Relaxed structures: amorphous Al59Si22Zr19 oxynitride with 50% N

A learned potential made each cell by melting and quenching, and DFT then relaxed it at 0 K.

A cell of the glass, with its volume free (Al24N28O28Si9Zr8), relaxed in r2SCAN+rVV10:
97
Lattice="10.3208 0 0 0 10.3208 0 0 0 10.3208" pbc="T T T"
N 0.955 5.484 0.02
Al 3.152 8.172 0.12
Al 5.115 0.554 0.348
N 6.867 0.785 0.532
Al 0.42 9.216 0.487
N 4.441 9.247 0.703
N 9.163 2.625 0.93
Zr 4.541 5.747 0.961
Al 2.352 1.301 1.134
Si 7.913 9.952 1.139
Al 8.643 7.189 1.24
O 2.675 7 1.417
O 7.298 8.404 1.368
Si 1.145 6.397 1.483
N 6.137 3.82 1.553
O 4.069 1.457 1.662
N 0.107 7.774 1.674
O 1.237 10.291 1.765
N 1.4 2.643 1.861
Al 5.59 8.697 2.022
Zr 8.036 3.894 2.124
O 3.571 4.415 2.195
Al 4.716 3.066 2.404
O 8.406 5.948 2.507
N 5.317 6.936 2.476
N 8.693 10.282 2.599
Zr 10.059 1.554 2.731
O 0.929 5.375 2.729
N 5.824 10.161 3.203
Zr 1.96 3.872 3.41
Al 4.222 0.628 3.562
Zr 0.988 8.847 3.64
N 8.225 2.573 3.656
N 4.212 2.434 4.085
Si 5.363 6.86 4.125
O 2.239 7.368 4.113
Zr 7.408 0.525 4.177
Al 8.664 6.293 4.225
O 0.324 2.868 4.265
O 2.995 9.934 4.323
O 4.282 5.817 4.804
O 6.89 6.398 4.771
N 10.27 10.312 4.793
N 9.943 7.448 4.92
Si 9.135 3.242 4.999
O 5.129 8.201 5.005
N 9.164 4.902 5.272
Si 2.854 6.481 5.326
O 6.113 3.819 5.503
Si 4.961 2.692 5.637
N 1.904 5.052 5.617
O 7.573 9.226 5.553
Al 9.312 8.957 5.702
Al 0.202 5.947 6.04
Al 3.44 9.294 6.03
O 5.737 1.274 6.063
Al 6.604 5.285 6.197
N 8.795 2.318 6.342
Al 6.294 8.321 6.427
O 1.295 2.643 6.633
Zr 0.194 1.024 6.716
Si 2.373 3.798 6.73
N 2.863 7.534 6.66
N 3.905 3.1 6.905
N 2.093 10.131 7.063
O 5.768 6.61 7.158
N 4.922 9.196 7.349
N 9.802 9.313 7.452
O 7.654 5.068 7.574
Al 5.75 0.469 7.667
Al 1.216 8.476 7.728
Al 8.499 3.42 7.788
Al 4.316 7.461 7.829
N 0.601 6.572 7.87
O 7.466 8.104 8.057
O 7.451 0.33 8.257
O 2.274 4.214 8.357
Si 8.483 9.362 8.516
Al 2.616 0.191 8.742
O 9.789 4.302 8.66
Al 7.242 6.418 8.72
O 9.709 1.829 8.772
Al 3.588 2.775 8.769
O 4.587 1.097 8.946
Al 2.141 5.886 8.884
O 7.26 2.938 9.025
Si 10.005 5.861 9.179
N 3.683 6.734 9.38
N 1.765 8.998 9.546
N 2.202 1.73 9.661
Al 8.179 1.534 9.753
O 4.435 3.742 9.908
O 6.167 5.665 9.904
N 8.681 6.534 9.882
Al 6.157 3.877 9.999
Zr 0.533 3.085 10.062
N 9.058 9.702 10.141

A cell of the glass, with its volume free (Al24N28O28Si9Zr8), relaxed in r2SCAN+rVV10:
97
Lattice="10.3433 0 0 0 10.3433 0 0 0 10.3433" pbc="T T T"
O 7.151 0.514 0.019
N 2.221 3.154 0.136
Si 3.143 1.772 0.219
O 1.354 5.848 0.363
N 5.019 6.909 0.542
O 1.933 0.678 0.654
N 9.567 0.906 0.697
Si 3.95 8.177 0.691
Al 0.589 2.16 0.866
O 4.837 9.548 0.88
Al 5.636 3.284 1.104
Al 10.129 9.582 1.285
Zr 9.269 5.388 1.352
O 7.517 6.313 1.369
N 4.329 1.91 1.458
O 8.436 8.868 1.497
Al 7.944 1.046 1.705
O 7.16 2.636 1.774
Si 1.77 6.538 1.79
N 2.65 8.005 1.756
Al 5.846 6.155 1.971
Al 4.957 0.297 2.248
O 0.161 6.786 2.368
N 0.913 2.803 2.517
N 5.416 4.49 2.479
Zr 2.779 3.492 2.608
O 0.65 9.675 2.831
N 2.443 5.456 2.889
N 6.656 0.13 3.02
Al 7.571 8.723 3.07
N 8.793 4.378 3.184
Al 6.963 3.826 3.289
O 6.159 7.484 3.273
Al 2.304 9.087 3.279
O 3.966 9.771 3.458
N 8.964 1.19 3.601
Al 9.841 2.878 3.616
Al 10.302 7.221 4.124
Al 9.934 10.1 4.23
N 8.928 8.462 4.336
Si 7.415 1.111 4.376
Al 2.741 6.181 4.542
O 2.587 2.907 4.64
N 1.713 7.793 4.567
O 6.994 5.48 4.706
N 6.917 2.699 4.779
Si 5.971 6.717 4.779
O 1.976 0.162 4.904
N 4.444 6.26 5.146
O 10.305 5.869 5.289
Zr 5.12 9.698 5.272
Si 2.794 1.488 5.435
O 10.146 3.228 5.385
Zr 8.583 4.725 5.622
N 7.083 0.045 5.682
N 4.396 1.215 5.683
O 6.373 7.913 5.793
Al 5.66 2.444 6.135
Al 1.415 3.612 6.122
N 2.407 5.198 6.141
O 10.053 10.123 6.052
Zr 1.821 8.89 6.369
Zr 8.128 8.804 6.482
Si 4.118 5.405 6.643
O 1.769 1.953 6.722
N 3.762 8.879 6.714
O 8.516 6.615 6.786
N 5.156 4.077 6.934
Al 0.865 5.918 6.898
Al 0.364 0.942 7.225
O 0.836 7.509 7.622
N 7.916 4.125 7.834
N 6.286 1.879 7.857
N 0.556 4.374 7.892
N 4.132 6.401 8.064
Si 4.373 8.089 8.092
O 1.331 10.114 8.075
Si 6.232 3.542 8.234
O 9.545 1.672 8.306
Al 8.186 5.879 8.336
N 5.84 8.87 8.536
Al 9.428 3.426 8.556
N 8.707 9.144 8.617
O 6.673 6.408 8.912
Al 10.128 7.978 9.032
Zr 5.571 0.463 9.089
O 3.557 0.902 9.231
Al 8.723 0.479 9.432
Al 5.139 5.733 9.464
O 3.296 8.515 9.472
Al 2.069 9.852 9.635
Al 1.249 4.439 9.669
N 9.139 6.612 9.716
N 5.618 3.984 9.763
Zr 7.317 7.951 10.046
O 9.922 3.715 10.314
O 0.68 8.843 10.286

A cell of the glass, with its volume free (Al26N30O30Si10Zr8), relaxed in r2SCAN+rVV10:
104
Lattice="10.5119 0 0 0 10.5119 0 0 0 10.5119" pbc="T T T"
N 4.901 9.443 0.069
Al 1.416 7.282 0.36
O 9.926 9.671 0.403
N 2.896 1.005 0.576
Al 5.651 3.447 0.566
Al 8.978 8.137 0.626
O 2.508 5.862 0.691
N 5.683 1.654 0.771
Si 5.65 8.026 0.81
Al 1.119 10.228 0.777
Si 4.477 0.385 0.926
Al 4.355 5.748 0.878
Si 7.262 1.037 1.01
Si 9.764 5.35 1.143
Al 10.279 2.381 1.316
N 7.256 8.135 1.259
N 8.154 5.197 1.447
N 10.368 6.929 1.45
O 8.577 1.976 1.526
N 1.837 8.67 1.502
O 0.211 4.066 1.799
N 5.56 4.563 2.042
Al 1.857 4.791 1.967
O 0.658 1.026 2.137
N 4.551 7.398 2.146
O 7.182 0.286 2.447
Al 3.349 8.805 2.549
N 4.203 10.48 2.587
Si 7.116 5.072 2.782
N 2.845 3.592 2.864
Zr 2.747 1.523 2.975
Al 0.916 7.607 2.964
Al 7.302 8.098 3.056
O 8.84 9.03 3.227
O 1.743 6.003 3.264
Zr 9.128 0.737 3.394
Al 4.629 3.788 3.467
O 7.525 3.739 3.676
N 6.921 6.45 3.728
Zr 5.869 0.46 4.005
Al 5.14 6.789 4.021
O 2.151 8.825 4.02
O 6.048 8.932 4.043
N 4.641 2.13 4.323
N 9.909 2.441 4.313
Al 2.562 5.014 4.542
O 10.357 7.548 4.454
N 4.426 5.148 4.704
O 7.74 0.788 4.827
Si 8.723 3.59 4.821
Si 9.32 8.796 4.794
N 2.142 0.967 4.928
N 10.315 10.161 5.001
Si 1.498 9.886 5.221
N 9.339 5.038 5.339
Al 0.906 2.365 5.438
O 4.591 7.697 5.554
N 2.212 3.627 5.838
Al 10.504 6.361 5.763
N 8.006 8.76 5.791
N 1.891 6.272 5.948
Al 6.143 8.755 5.897
O 7.846 2.956 6.108
O 5.193 10.45 6.08
Zr 3.9 1.653 6.179
Al 4.939 4.74 6.454
Al 3.012 7.711 6.462
Zr 8.996 0.91 6.636
Al 8.233 5.638 6.714
N 1.885 9.154 6.708
Si 2.019 4.913 6.95
N 0.182 1.931 7.032
N 6.399 5.565 7.214
N 9.485 6.965 7.208
N 4.949 3.049 7.393
Al 8.393 8.432 7.56
O 3.48 5.096 7.733
N 6.477 8.5 7.871
Zr 7.09 3.292 8.012
O 0.793 4.898 7.978
O 8.753 4.555 8.11
O 3.942 7.727 8.072
N 9.531 9.799 8.093
Al 0.755 9.117 8.195
Al 5.611 6.861 8.301
O 3.723 0.741 8.35
N 8.433 1.826 8.477
Zr 4.82 9.5 8.511
Zr 10.25 3.097 8.582
Al 3.743 3.634 8.746
Al 10.06 6.178 8.775
O 2.226 2.667 8.932
O 0.839 7.551 9.215
Si 2.52 1.122 9.428
O 1.501 10.319 9.387
Al 9.204 0.363 9.571
O 8.585 6.966 9.736
O 6.817 4.112 9.919
O 10.224 4.967 10.133
O 10.452 1.761 10.199
N 5.58 6.637 10.203
O 7.633 0.117 10.298
O 4.191 4.107 10.351
Al 7.309 5.824 10.425

A cell of the glass, with its volume free (Al25N29O28Si9Zr8), relaxed in r2SCAN+rVV10:
99
Lattice="10.429 0 0 0 10.429 0 0 0 10.429" pbc="T T T"
Zr 0.78 8.898 0.128
O 5.541 3.431 0.176
Al 2.285 1.507 0.359
N 3.507 5.505 0.382
Al 5.54 1.7 0.667
Al 8.892 2.664 0.676
Al 8.373 8.228 0.69
O 8.407 4.535 0.782
N 7.4 1.583 1.014
O 1.836 3.118 0.972
N 1.254 0.147 1.126
Al 5.043 4.836 1.08
O 2.326 8.115 1.332
N 3.863 1.289 1.435
N 0.947 5.476 1.351
O 6.991 8.852 1.497
O 6.393 6.011 1.571
Al 5.49 7.73 1.567
Al 2.637 6.425 1.815
N 9.681 8.042 2.011
Al 0.683 3.784 2.206
N 9.751 2.496 2.293
Zr 3.05 9.78 2.378
Al 0.244 0.892 2.535
Al 7.747 5.241 2.522
Al 0.066 6.506 2.531
O 4.669 4.175 2.713
O 4.201 6.75 2.662
O 4.952 9.136 2.663
Al 7.893 1.937 2.823
Zr 3.389 2.562 3.019
Al 6.568 9.699 3.093
O 7.462 3.654 3.323
O 9.485 10.335 3.375
O 1.65 1.367 3.487
O 9.261 5.653 3.451
O 1.84 3.945 3.55
Si 9.19 8.746 3.576
O 1.573 6.605 3.683
N 6.69 0.97 3.77
Al 4.848 5.6 3.817
N 7.582 8.5 4.11
N 2.305 9.349 4.13
N 6.612 5.831 4.387
N 3.977 1.357 4.513
Al 2.033 5.179 4.74
O 10.109 8.001 4.795
Al 2.362 0.55 4.936
Si 7.027 4.187 4.868
Al 1.477 8.014 4.874
Si 5.621 1.538 4.954
Si 6.873 7.411 5.224
N 5.726 3.246 5.328
N 3.774 5.457 5.317
O 8.333 4.294 5.816
Zr 9.406 5.972 5.771
N 5.423 7.973 5.936
N 0.909 5.215 6.156
Al 4.267 3.919 6.279
O 5.71 0.732 6.381
Al 3.947 6.989 6.381
O 2.652 3.123 6.464
N 7.879 7.14 6.642
N 2.198 7.68 6.625
N 1.935 0.34 6.662
Al 5.525 9.534 6.884
N 0.048 2.658 7.231
Si 1.281 3.806 7.165
Si 2.245 9.294 7.513
O 9.115 0.176 7.638
O 10.246 6.972 7.585
Zr 3.646 1.421 7.816
Si 1.36 6.415 7.788
O 4.701 3.355 7.88
Al 0.554 0.949 8.034
O 4.438 6.427 8.007
Zr 9.09 8.652 8.017
N 3.922 9.562 7.961
O 7.558 2.625 8.23
Si 9.235 2.996 8.316
Zr 6.41 7.113 8.327
N 6.781 9.196 8.34
N 1.657 4.833 8.509
N 0.861 9.469 8.575
O 9.22 4.6 8.723
Al 6.078 3.396 8.894
N 2.183 1.617 9.03
O 6.727 5.089 9.058
O 1.958 7.247 9.207
Zr 7.746 0.693 9.291
N 5.524 0.969 9.412
Al 5.147 9.577 9.391
N 9.573 1.945 9.609
Al 3.659 6.854 9.585
N 8.24 7.043 9.712
Si 8.229 5.366 9.756
O 9.091 9.469 10.072
N 4.976 7.957 10.228
Al 1.923 4.655 10.341

A cell of the glass, with its volume free (Al24N28O28Si9Zr8), relaxed in r2SCAN+rVV10:
97
Lattice="10.3004 0 0 0 10.3004 0 0 0 10.3004" pbc="T T T"
O 5.859 4.465 0.015
Al 9.596 7.887 0.187
N 0.621 9.167 0.199
Al 6.493 7.896 0.309
O 1.271 4.236 0.502
Si 0.035 0.475 0.698
N 8.651 0.8 0.661
Al 2.026 2.615 0.672
N 3.653 5.791 0.657
O 5.509 9.197 0.851
Al 7.577 4.906 1.241
O 3.397 0.492 1.345
Al 0.192 5.369 1.437
Al 3.85 9.077 1.409
O 7.177 6.753 1.602
Zr 4.544 3.799 1.655
N 9.723 7.512 2.071
Al 0.892 8.697 2.116
O 9.089 4.633 2.246
N 2.594 2.861 2.427
O 6.529 4.004 2.353
Al 2.99 6.306 2.352
N 0.056 0.105 2.491
Al 8.452 0.507 2.489
N 2.742 8.116 2.487
Si 8.143 7.657 2.801
O 5.01 2.107 2.867
N 1.349 5.503 2.926
Al 3.468 1.199 2.983
N 7.455 9.277 3.077
O 4.139 5.24 3.232
Si 1.8 3.894 3.487
O 4.594 9.866 3.498
N 8.126 2.005 3.64
Al 9.069 3.578 3.643
Al 6.412 2.774 3.657
O 2.245 0.349 4.037
Al 0.009 6.683 3.977
O 0.429 3.237 4.15
N 8.434 6.748 4.19
Al 3.009 9.006 4.162
Si 6.117 9.613 4.16
Al 0.552 10.132 4.249
N 0.919 8.299 4.436
O 2.611 3.867 4.962
Al 4.186 4.777 4.964
N 5.653 3.602 5.203
N 5.853 8.326 5.249
O 8.622 3.964 5.346
N 6.583 0.662 5.437
Al 7.33 7.243 5.499
O 0.545 5.808 5.564
O 9.627 10.291 5.574
O 3.424 6.139 5.846
O 3.905 1.13 5.939
Zr 8.479 1.811 5.926
N 3.19 8.73 5.975
Al 5.389 2.017 6.203
Al 7.065 4.431 6.224
Zr 0.918 3.903 6.278
Zr 1.557 7.469 6.274
N 6.401 6.089 6.605
Al 6.431 9.545 6.622
O 0.134 2.134 6.892
N 7.937 8.433 6.85
Si 3.589 10.135 6.867
Zr 4.675 7.262 6.995
Si 9.281 9.433 6.994
N 7.415 2.918 7.304
O 0.354 8.749 7.51
O 2.36 3.011 7.724
N 5.002 9.567 7.753
O 8.673 0.347 7.948
O 5.006 2.458 7.929
O 8.678 5.986 7.927
N 2.495 0.223 8.138
O 0.489 4.632 8.169
Al 7.446 7.169 8.21
Al 1.281 1.62 8.266
O 2.258 7.323 8.312
N 3.93 5.011 8.412
Si 3.767 3.319 8.533
Si 9.468 5.182 9.059
Al 1.843 8.992 9.071
Zr 7.016 2.876 9.212
N 5.782 6.96 9.172
Zr 2.047 5.581 9.448
Zr 4.379 0.389 9.626
O 6.402 0.921 9.551
Al 7.899 10.238 9.586
Si 4.855 5.675 9.697
N 8.012 8.384 9.697
N 8.406 4.241 9.978
O 3.344 8.902 10.016
N 0.88 1.59 10.058
N 3.715 2.701 10.13
N 0.044 6.278 10.085

A cell of the glass, with its volume free (Al24N28O28Si9Zr8), relaxed in r2SCAN+rVV10:
97
Lattice="10.5031 0 0 0 10.5031 0 0 0 10.5031" pbc="T T T"
O 4.148 0.094 0.103
N 4.032 7.541 0.08
Al 5.778 8.429 0.105
O 0.098 3.319 0.417
Zr 6.471 3.331 0.381
Zr 2.591 9.271 0.438
Al 8.082 6.206 0.582
N 8.104 4.405 0.734
N 0.753 10.345 0.849
Al 5.017 6.111 0.854
O 1.323 7.714 1.029
Al 7.655 0.381 1.056
N 4.863 4.374 1.219
Zr 9.799 8.337 1.164
Si 9.642 4.151 1.395
O 10.227 5.698 1.508
N 6.338 9.475 1.541
O 2.265 4.631 1.697
N 6.554 1.786 1.908
Zr 4.869 0.625 2.063
O 3.515 2.155 2.069
Si 3.599 3.773 2.131
N 8.19 7.306 2.088
O 3.189 9.627 2.325
Zr 1.43 6.23 2.376
N 8.879 0.572 2.543
O 5.339 6.806 2.481
Al 0.234 0.148 2.625
Al 6.574 8.126 2.882
N 9.452 3.601 2.985
N 10.214 8.886 3.249
Zr 7.902 2.322 3.471
Al 9.222 7.335 3.694
N 3.729 4.242 3.83
Al 4.424 6.033 3.819
Al 3.37 8.722 3.783
O 1.12 0.764 4.013
N 2.756 7.049 3.974
Al 8.697 9.858 3.957
O 5.142 8.847 4.072
O 5.11 1.124 4.228
N 0.035 6.096 4.242
O 6.356 3.404 4.339
Si 9.908 4.428 4.426
N 7.795 8.279 4.522
Al 4.705 2.832 4.736
O 0.672 3.612 5.001
O 8.126 0.716 5.074
Al 2.338 3.897 5.064
O 3.147 9.967 5.139
Si 2.136 0.836 5.229
N 5.574 6.159 5.245
Al 4.972 10.202 5.204
N 8.576 4.297 5.447
Al 1.465 6.756 5.376
N 3.01 2.254 5.57
Al 6.765 4.669 5.582
Zr 6.738 7.712 6.201
N 2.523 5.378 6.262
O 5.056 3.832 6.406
Si 7.319 0.556 6.498
Al 4.371 5.542 6.539
O 1.074 8.09 6.543
N 6.155 9.852 6.501
O 1.626 0.57 6.837
O 6.995 2.049 7.16
Al 8.921 4.73 7.194
N 7.336 5.744 7.323
Al 2.694 2.1 7.461
N 0.013 5.627 7.495
Al 1.766 9.409 7.499
O 8.425 0.25 7.695
O 8.31 8.209 7.653
Al 5.479 2.796 7.837
Si 1.637 5.112 7.753
N 4.819 6.554 8
N 4.273 1.474 8.076
Zr 10.093 7.427 8.214
O 9.191 3.402 8.336
N 1.74 3.486 8.254
N 3.239 9.01 8.515
Al 8.401 1.857 8.569
Si 6.233 5.716 8.684
O 2.182 6.403 8.742
Al 7.804 9.478 8.786
Al 4.549 10.379 8.842
Si 3.586 7.334 8.913
O 0.538 9.348 8.857
N 5.962 4.064 9.008
O 10.219 1.355 9.144
Al 0.248 3.069 9.234
O 6.09 9.435 9.176
Si 10.339 10.462 9.943
O 7.444 1.532 10.003
O 9.345 7.02 10.016
N 6.494 6.625 10.213
N 8.811 9.766 10.312
